Relaxed structures: Fm-3m Pb(111) on Fm-3m PbS(100)

5 cells of Pb(111) on 3 of PbS(100), with [1-21] along [001]; the film is strained by +1.6% and −2.2% in the plane and +0.6% along its normal. The learned potential PET-MAD placed the film on the substrate, for up to three pairs of terminations. DFT then relaxed up to 6 Å on each side of the interface, with the rest of the substrate held and the rest of the film rigid, and the same atoms of each slab alone.

The interface (Pb49S24), relaxed in r2SCAN+rVV10:
73
Lattice="4.2033 4.2033 0 -8.4066 4.2033 0 0 0 50.4" pbc="T T F"
S 0.006 0.008 7.537
Pb -2.097 2.104 7.491
S -4.197 4.211 7.537
S 0.006 4.211 7.537
Pb -6.3 6.307 7.491
Pb -2.097 6.307 7.491
S -2.096 2.099 10.268
Pb -4.201 4.201 10.312
Pb 0.003 4.201 10.312
S -6.3 6.302 10.268
S -2.097 6.302 10.268
Pb -4.201 8.404 10.312
S 0 0 13.421
Pb -2.102 2.102 13.421
Pb 2.102 2.102 13.421
S -4.203 4.203 13.421
S 0 4.203 13.421
Pb -2.102 6.305 13.421
Pb 0 0 16.393
S -2.102 2.102 16.393
S 2.102 2.102 16.393
Pb -4.203 4.203 16.393
Pb 0 4.203 16.393
S -2.102 6.305 16.393
S 0 0 19.365
Pb -2.102 2.102 19.365
Pb 2.102 2.102 19.365
S -4.203 4.203 19.365
S 0 4.203 19.365
Pb -2.102 6.305 19.365
Pb 0 0 22.337
S -2.102 2.102 22.337
S 2.102 2.102 22.337
Pb -4.203 4.203 22.337
Pb 0 4.203 22.337
S -2.102 6.305 22.337
Pb -2.105 6.307 25.344
Pb -2.106 2.102 25.356
Pb 2.097 2.103 25.384
S -4.206 4.2 25.382
S -0.007 4.209 25.383
S 4.198 4.202 25.393
S 2.095 2.101 28.227
Pb -0.01 0.008 28.276
S -2.114 2.109 28.254
Pb -4.22 4.224 28.262
Pb 0.019 4.191 28.269
S -2.106 6.303 28.25
Pb -1.789 6.009 31.22
Pb -2.56 2.557 31.272
Pb -5.14 5.143 31.525
Pb 0.761 3.432 31.568
Pb -0.082 0.089 31.651
Pb 1.448 1.546 34.245
Pb -4.455 3.197 34.177
Pb -1.152 4.073 34.204
Pb 2.208 4.944 34.234
Pb -3.561 6.537 34.201
Pb -0.396 2.254 37.018
Pb 2.967 3.095 37.018
Pb -6.281 3.936 37.018
Pb -2.918 4.776 37.018
Pb 0.445 5.617 37.018
Pb 0.19 0.323 39.954
Pb -2.332 2.845 39.954
Pb 1.031 3.685 39.954
Pb -4.854 5.367 39.954
Pb -1.491 6.207 39.954
Pb -1.744 0.906 42.723
Pb 1.618 1.747 42.723
Pb -4.266 3.428 42.723
Pb -0.904 4.269 42.723
Pb -3.425 6.791 42.723

The strained slab of Fm-3m Pb(111) alone (Pb25), relaxed in r2SCAN+rVV10:
25
Lattice="4.2033 4.2033 0 -8.4066 4.2033 0 0 0 25.6" pbc="T T F"
Pb -0.076 0.103 7.241
Pb -2.598 2.625 7.241
Pb 0.764 3.466 7.241
Pb -5.12 5.147 7.241
Pb -1.758 5.988 7.241
Pb 1.389 1.523 9.916
Pb -4.496 3.204 9.916
Pb -1.133 4.045 9.916
Pb 2.229 4.886 9.916
Pb -3.655 6.567 9.916
Pb -0.491 2.168 12.761
Pb 2.872 3.008 12.761
Pb -6.375 3.849 12.761
Pb -3.013 4.69 12.761
Pb 0.35 5.53 12.761
Pb 0.095 0.236 15.697
Pb -2.427 2.758 15.697
Pb 0.936 3.599 15.697
Pb -4.949 5.28 15.697
Pb -1.586 6.121 15.697
Pb 1.524 1.661 18.466
Pb -4.361 3.342 18.466
Pb -0.998 4.183 18.466
Pb 2.364 5.023 18.466
Pb -3.52 6.705 18.466
